Relaxed surfaces of ThSrSb (I4/mmm)

Miller indices refer to the conventional cell with roughly a = 4.7 Å, c = 18.3 Å. A slab's termination, or an adsorbate's site, needn't be the most stable one. Unless it was free, the lattice is the bulk crystal's, which may come from another functional.

A (001) slab (4 Sb, 4 Sr and 4 Th atoms), relaxed in r2SCAN+rVV10:
12
Lattice="4.6763 0 0 0 4.6763 0 0 0 31.2436" pbc="T T F"
Sr 0 0 7.861
Sb 2.338 2.338 8.591
Th 2.338 0 11.042
Th 0 2.338 11.042
Sb 2.338 2.338 13.5
Sr 0 0 14.278
Sr 2.338 2.338 16.966
Sb 0 0 17.744
Th 2.338 0 20.202
Th 0 2.338 20.202
Sb 0 0 22.653
Sr 2.338 2.338 23.382

A (112) slab (10 Sb, 10 Sr and 10 Th atoms), relaxed in r2SCAN+rVV10:
30
Lattice="6.6132 0 0 0 9.7336 0 0 0 29.502" pbc="T T F"
Sb 0 1.131 7.915
Sr 3.307 1.888 8.015
Th 1.749 8.136 8.622
Th 4.865 8.136 8.622
Sr 0 4.419 8.988
Sb 3.307 5.226 9.165
Sb 3.307 0.08 10.98
Sr 0 0.808 11.238
Th 1.654 6.936 11.662
Th 4.959 6.936 11.662
Sr 3.307 3.358 12.063
Sb 0 4.07 12.347
Sb 0 8.667 14.056
Sr 3.307 9.395 14.328
Th 1.653 5.802 14.751
Th 4.96 5.802 14.751
Sr 0 2.209 15.174
Sb 3.307 2.937 15.446
Sb 3.307 7.534 17.155
Sr 0 8.246 17.439
Th 1.653 4.668 17.84
Th 4.961 4.668 17.84
Sr 3.307 1.062 18.264
Sb 0 1.791 18.522
Sb 0 6.378 20.337
Sr 3.307 7.185 20.514
Th 1.558 3.468 20.88
Th 5.055 3.468 20.88
Sr 0 9.716 21.487
Sb 3.307 0.74 21.587

A (100) slab (10 Sb, 10 Sr and 10 Th atoms), relaxed in r2SCAN+rVV10:
30
Lattice="4.6763 0 0 0 18.3095 0 0 0 24.9725" pbc="T T F"
Th 2.338 9.155 7.72
Sr 0 3.344 7.755
Sb 0 6.9 7.838
Sb 0 11.409 7.838
Sr 0 14.965 7.755
Th 2.338 0 8.011
Th 0 0 10.148
Sb 2.338 2.489 10.107
Sr 2.338 5.947 10.108
Sr 2.338 12.363 10.108
Sb 2.338 15.821 10.107
Th 0 9.155 10.266
Th 2.338 0 12.486
Sr 0 3.217 12.486
Sb 0 6.657 12.486
Th 2.338 9.155 12.486
Sb 0 11.653 12.486
Sr 0 15.092 12.486
Th 0 9.155 14.706
Th 0 0 14.824
Sb 2.338 2.489 14.866
Sr 2.338 5.947 14.864
Sr 2.338 12.363 14.864
Sb 2.338 15.821 14.866
Th 2.338 0 16.962
Sb 0 6.9 17.134
Sb 0 11.409 17.134
Sr 0 3.344 17.218
Sr 0 14.965 17.218
Th 2.338 9.155 17.252

A (111) slab (28 Sb, 28 Sr and 28 Th atoms), relaxed in r2SCAN+rVV10:
84
Lattice="6.6132 0 0 0 37.2113 0 0 0 27.0089" pbc="T T F"
Th 1.854 0.299 7.887
Th 4.76 0.299 7.887
Sb 0 30.555 8.316
Sr 3.307 31.315 8.302
Sb 3.307 12.064 8.41
Sr 0 12.862 8.42
Sr 0 33.964 8.837
Sr 3.307 15.461 8.877
Sb 3.307 34.761 8.913
Sb 0 16.2 9.123
Th 1.558 9.47 9.517
Th 5.055 9.47 9.517
Th 1.758 27.972 9.48
Th 4.855 27.972 9.48
Sb 3.307 2.471 9.857
Sr 3.307 21.71 9.941
Sr 0 3.194 10.019
Sb 0 21.004 10.009
Sr 3.307 5.885 10.486
Sr 0 24.35 10.499
Sb 3.307 25.191 10.483
Sb 0 6.683 10.55
Th 1.637 18.335 11.077
Th 4.976 18.335 11.077
Th 1.663 36.916 11.062
Th 4.95 36.916 11.062
Sb 3.307 30.032 11.508
Sb 0 11.459 11.606
Sr 0 30.789 11.635
Sr 3.307 12.253 11.721
Sr 3.307 33.448 12.035
Sr 0 14.859 12.145
Sb 0 34.213 12.209
Sb 3.307 15.674 12.3
Th 1.638 8.739 12.719
Th 4.975 8.739 12.719
Th 1.664 27.3 12.663
Th 4.949 27.3 12.663
Sb 0 1.829 13.13
Sb 3.307 20.416 13.145
Sr 3.307 2.581 13.302
Sr 0 21.211 13.358
Sr 0 5.253 13.707
Sr 3.307 23.834 13.651
Sb 3.307 6.005 13.878
Sb 0 24.629 13.864
Th 1.642 17.745 14.346
Th 4.971 17.745 14.346
Th 1.668 36.306 14.29
Th 4.945 36.306 14.29
Sb 0 29.371 14.709
Sb 3.307 10.832 14.8
Sr 3.307 30.186 14.864
Sr 0 11.597 14.974
Sr 0 32.792 15.288
Sr 3.307 14.256 15.373
Sb 3.307 33.586 15.403
Sb 0 15.013 15.501
Th 1.643 8.129 15.946
Th 4.97 8.129 15.946
Th 1.67 26.71 15.932
Th 4.944 26.71 15.932
Sb 3.307 1.15 16.459
Sr 0 1.948 16.522
Sb 0 19.854 16.526
Sr 3.307 20.695 16.51
Sr 3.307 4.64 16.99
Sb 3.307 24.041 17
Sr 0 23.335 17.068
Sb 0 5.363 17.152
Th 1.548 17.073 17.529
Th 5.065 17.073 17.529
Th 1.749 35.575 17.492
Th 4.864 35.575 17.492
Sb 3.307 28.845 17.886
Sb 0 10.284 18.096
Sr 0 29.584 18.132
Sr 3.307 11.081 18.172
Sr 3.307 32.183 18.589
Sb 0 32.981 18.599
Sr 0 13.73 18.707
Sb 3.307 14.49 18.693
Th 1.453 7.534 19.122
Th 5.16 7.534 19.122

A (301) slab (28 Sb, 28 Sr and 28 Th atoms), relaxed in r2SCAN+rVV10:
84
Lattice="4.6763 0 0 0 55.1271 0 0 0 26.4919" pbc="T T F"
Sr 0 3.296 8.117
Th 2.338 0.005 8.211
Sr 2.338 30.977 8.279
Sb 0 6.835 8.44
Th 2.338 9.092 8.486
Sb 2.338 34.328 8.475
Th 0 36.615 8.515
Sb 0 11.333 8.777
Sb 2.338 38.852 8.754
Sr 0 14.901 8.932
Sr 2.338 42.424 8.896
Th 0 45.734 9.432
Th 2.338 18.273 9.494
Sr 2.338 49.072 9.519
Sr 0 21.631 9.601
Sb 2.338 52.535 10.02
Sb 0 25.071 10.104
Th 2.338 27.285 10.189
Sb 0 29.714 10.301
Th 0 54.972 10.322
Sb 2.338 2.308 10.413
Sr 2.338 5.727 10.635
Sr 0 33.262 10.701
Th 0 8.896 11.026
Th 2.338 36.442 11.027
Sr 2.338 12.104 11.1
Sr 0 39.649 11.073
Sb 2.338 15.576 11.343
Sb 0 43.063 11.321
Th 2.338 45.549 11.538
Th 0 18.028 11.615
Sb 0 48.044 11.744
Sb 2.338 20.538 11.818
Sr 0 51.507 12.206
Sr 2.338 23.999 12.274
Th 2.338 54.713 12.55
Th 0 27.215 12.624
Sr 2.338 30.371 12.816
Sr 0 2.827 12.857
Sb 0 6.241 13.066
Sb 2.338 33.793 13.083
Th 2.338 8.725 13.246
Th 0 36.289 13.246
Sb 0 11.209 13.426
Sb 2.338 38.784 13.409
Sr 0 14.623 13.634
Sr 2.338 42.206 13.675
Th 2.338 17.864 13.942
Th 0 45.362 13.868
Sr 2.338 48.578 14.218
Sr 0 21.071 14.286
Sb 0 24.533 14.748
Sb 2.338 52.039 14.674
Th 0 54.55 14.877
Th 2.338 27.028 14.954
Sb 2.338 1.874 15.148
Sb 0 29.514 15.171
Sr 2.338 5.346 15.392
Sr 0 32.928 15.419
Th 0 8.554 15.466
Th 2.338 36.135 15.465
Sr 0 39.316 15.791
Sr 2.338 11.723 15.857
Sb 2.338 15.142 16.079
Th 0 17.605 16.17
Sb 0 42.863 16.191
Th 2.338 45.292 16.303
Sb 0 47.506 16.388
Sb 2.338 20.043 16.471
Sr 0 50.946 16.891
Sr 2.338 23.505 16.973
Th 2.338 54.304 16.998
Th 0 26.844 17.06
Sr 0 2.549 17.56
Sr 2.338 30.153 17.596
Sb 0 6.117 17.715
Sb 2.338 33.726 17.738
Th 2.338 8.358 18.006
Th 0 35.963 17.977
Sb 2.338 38.249 18.017
Sb 0 10.616 18.052
Sr 2.338 41.6 18.213
Th 2.338 17.445 18.281
Sr 0 14.154 18.375

A (116) slab (10 Sb, 10 Sr and 10 Th atoms), relaxed in r2SCAN+rVV10:
30
Lattice="6.6132 0 0 0 13.4986 0 0 0 27.1014" pbc="T T F"
Sr 0 10.352 7.999
Sb 3.307 10.876 8.459
Th 1.751 0.158 9.23
Th 4.862 0.158 9.23
Sb 0 2.892 9.767
Sr 3.307 7.96 10.025
Sr 3.307 3.429 10.286
Sb 0 8.426 10.637
Th 1.657 11.24 11.437
Th 4.956 11.24 11.437
Sb 3.307 0.569 12.12
Sr 0 5.388 12.068
Sr 0 1.092 12.624
Sb 3.307 5.917 12.712
Th 1.653 8.772 13.551
Th 4.96 8.772 13.551
Sb 0 11.628 14.389
Sr 3.307 2.954 14.477
Sb 0 3.477 14.982
Sr 3.307 12.157 15.033
Th 1.65 6.305 15.665
Th 4.964 6.305 15.665
Sb 3.307 9.119 16.464
Sr 0 0.618 16.815
Sr 0 9.585 17.077
Sb 3.307 1.154 17.334
Th 1.556 3.889 17.871
Th 5.057 3.889 17.871
Sb 0 6.669 18.643
Sr 3.307 7.193 19.102

A (111) slab (14 Sb, 14 Sr and 14 Th atoms), relaxed in r2SCAN+rVV10 with the first 14 atoms held:
42
Lattice="6.6132 0 0 -3.3066 18.6056 0 0 0 26.5726" pbc="T T F"
Sb 0 11.425 11.5
Sr 3.307 12.192 11.639
Sr 0 14.835 12.116
Sb 3.307 15.602 12.255
Th 1.653 8.715 12.691
Th 4.96 8.715 12.691
Sb 0 1.828 13.127
Sr 3.307 2.595 13.266
Sr 0 5.238 13.743
Sb 3.307 6.006 13.882
Th -1.653 17.724 14.318
Th 1.653 17.724 14.318
Sb 3.307 10.837 14.754
Sr 0 11.604 14.893
Th 1.854 0.248 7.901
Th 4.759 0.248 7.902
Sb 3.307 11.943 8.321
Sr 0 12.708 8.315
Sr 3.307 15.339 8.877
Sb 0 16.121 8.963
Th -1.555 9.365 9.497
Th 1.555 9.365 9.497
Sb 3.307 2.439 9.844
Sr 0 3.164 10.013
Sr 3.307 5.833 10.501
Sb 0 6.611 10.544
Th -1.644 18.293 11.083
Th 1.644 18.293 11.083
Sr 3.307 14.221 15.338
Sb 0 15.018 15.458
Th 1.647 8.129 15.956
Th 4.966 8.129 15.956
Sb 3.307 1.207 16.472
Sr 0 2.068 16.514
Sr 3.307 4.713 17.056
Sb 0 5.447 17.051
Th -1.557 17.025 17.522
Th 1.557 17.025 17.522
Sb 0 10.265 17.912
Sr 3.307 11.016 18.165
Sr 0 13.614 18.623
Sb 3.307 14.43 18.645

A (114) slab (10 Sb, 10 Sr and 10 Th atoms), relaxed in r2SCAN+rVV10:
30
Lattice="6.6132 0 0 3.3066 11.2935 0 0 0 27.4492" pbc="T T F"
Sr 3.307 1.178 7.889
Sb 6.613 1.734 8.276
Th 1.556 4.606 8.502
Th 5.057 4.606 8.502
Sb 3.307 7.397 8.529
Sr 6.613 8.042 8.903
Sr 3.307 10.306 10.307
Sb 6.613 10.951 10.869
Th 1.655 2.606 11.112
Th 4.958 2.606 11.112
Sb 6.613 5.544 11.247
Sr 3.307 6.179 11.663
Sr 6.613 8.402 13.117
Sb 3.307 9.008 13.557
Th 1.653 0.644 13.725
Th 4.96 0.644 13.725
Sb 3.307 3.574 13.892
Sr 6.613 4.18 14.332
Sr 3.307 6.403 15.786
Sb 6.613 7.038 16.203
Th 4.958 9.976 16.337
Th 8.268 9.976 16.337
Sb 6.613 1.631 16.581
Sr 3.307 2.275 17.143
Sr 6.613 4.54 18.546
Sb 3.307 5.184 18.92
Th 5.057 7.975 18.948
Th 8.169 7.975 18.948
Sb 6.613 10.848 19.173
Sr 6.613 0.11 19.56

A (301) slab (14 Sb, 14 Sr and 14 Th atoms), relaxed in r2SCAN+rVV10 with the first 16 atoms held:
42
Lattice="4.6763 0 0 -2.3381 27.5635 0 0 0 26.2176" pbc="T T F"
Sr 2.338 12.146 11.191
Sb 2.338 15.599 11.485
Th 0 18.045 11.693
Sb 2.338 20.491 11.901
Sr 2.338 23.944 12.195
Th 0 27.167 12.469
Sr 0 2.826 12.744
Sb 0 6.279 13.038
Th 2.338 8.725 13.246
Sb 0 11.171 13.454
Sr 0 14.624 13.748
Th 2.338 17.847 14.023
Sr 0 21.07 14.297
Sb 0 24.523 14.591
Th 2.338 26.969 14.799
Sb 2.338 1.851 15.007
Sr 0 3.326 8.052
Th 0 27.549 8.132
Sb 0 6.894 8.411
Th 2.338 9.162 8.489
Sb 0 11.4 8.83
Sr 0 14.933 9.04
Th 2.338 18.217 9.567
Sr 0 21.497 9.61
Sb 0 24.965 9.974
Th 2.338 27.407 10.245
Sb 2.338 2.322 10.309
Sr 2.338 5.76 10.596
Th 0 8.925 11.022
Sr 2.338 5.328 15.34
Th 0 8.536 15.472
Sr 2.338 11.714 15.846
Sb 2.338 15.302 16.288
Th 0 17.757 16.427
Sb 2.338 19.993 16.507
Sr 2.338 23.457 16.874
Th 0 26.781 16.927
Sr 0 2.528 17.452
Sb 0 6.078 17.684
Th 2.338 8.317 17.975
Sb 0 10.613 18.055
Sr 0 13.98 18.282

A (101) slab (12 Sb, 12 Sr and 12 Th atoms), relaxed in r2SCAN+rVV10:
36
Lattice="4.6763 0 0 0 18.8972 0 0 0 29.2125" pbc="T T F"
Th 2.338 18.804 8.109
Sr 0 3.176 8.594
Sr 2.338 12.679 8.771
Sb 0 6.547 9.534
Sb 2.338 15.925 9.497
Th 2.338 8.723 9.957
Th 0 18.282 10.144
Sb 0 11.134 10.503
Sb 2.338 1.814 10.676
Sr 2.338 5.161 11.514
Sr 0 14.612 11.559
Th 0 8.294 12.365
Th 2.338 17.705 12.368
Sr 2.338 11.408 13.079
Sr 0 1.967 13.16
Sb 0 5.345 14.015
Sb 2.338 14.738 14.012
Th 2.338 7.724 14.611
Th 0 17.15 14.601
Sb 2.338 0.632 15.198
Sb 0 10.136 15.201
Sr 2.338 4.01 16.052
Sr 0 13.466 16.134
Th 0 7.169 16.844
Th 2.338 16.581 16.848
Sr 0 0.816 17.699
Sr 2.338 10.262 17.654
Sb 0 4.163 18.537
Sb 2.338 13.74 18.71
Th 2.338 6.592 19.068
Th 0 16.152 19.255
Sb 0 8.95 19.716
Sb 2.338 18.327 19.679
Sr 0 12.196 20.442
Sr 2.338 2.801 20.618
Th 0 6.07 21.104

A (312) slab (14 Sb, 14 Sr and 14 Th atoms), relaxed in r2SCAN+rVV10:
42
Lattice="9.7336 0 0 -4.4932 14.0885 0 0 0 25.056" pbc="T T F"
Sb 1.081 3.438 7.961
Sr -0.269 10.806 7.981
Th 9.389 0.583 8.245
Sr 4.293 4.452 8.392
Sb 3.023 11.972 8.445
Th 6.969 7.557 8.498
Sb -2.188 13.218 9.274
Sr 0.822 6.432 9.423
Th 5.745 10.454 9.504
Th 8.065 3.529 9.648
Sr 5.586 0.27 9.727
Sb 4.079 7.495 9.914
Sb -1.049 8.997 10.748
Sr 1.931 2.151 10.92
Th 6.907 6.077 11.141
Th 4.678 13.143 11.084
Sr 2.235 10.053 11.2
Sb 5.17 3.196 11.347
Sb 0.088 4.668 12.253
Sr -1.456 11.949 12.319
Th 8.049 1.791 12.528
Th 5.802 8.835 12.528
Sr 3.326 5.721 12.737
Sb 1.782 13.003 12.803
Sb 1.194 0.385 13.709
Sr -0.364 7.617 13.856
Th 4.697 11.593 13.915
Th 6.926 4.527 13.972
Sr 4.433 1.431 14.136
Sb 2.92 8.673 14.308
Sb -2.209 10.175 15.142
Sr 0.777 3.312 15.329
Th 8.032 0.053 15.408
Th 5.859 7.216 15.552
Sr 1.048 11.239 15.633
Sb 4.059 4.452 15.782
Sb -1.153 5.698 16.611
Th 4.635 10.113 16.558
Sr -2.423 13.218 16.664
Th 6.708 2.998 16.811
Sb 5.282 0.144 17.095
Sr 2.139 6.864 17.075
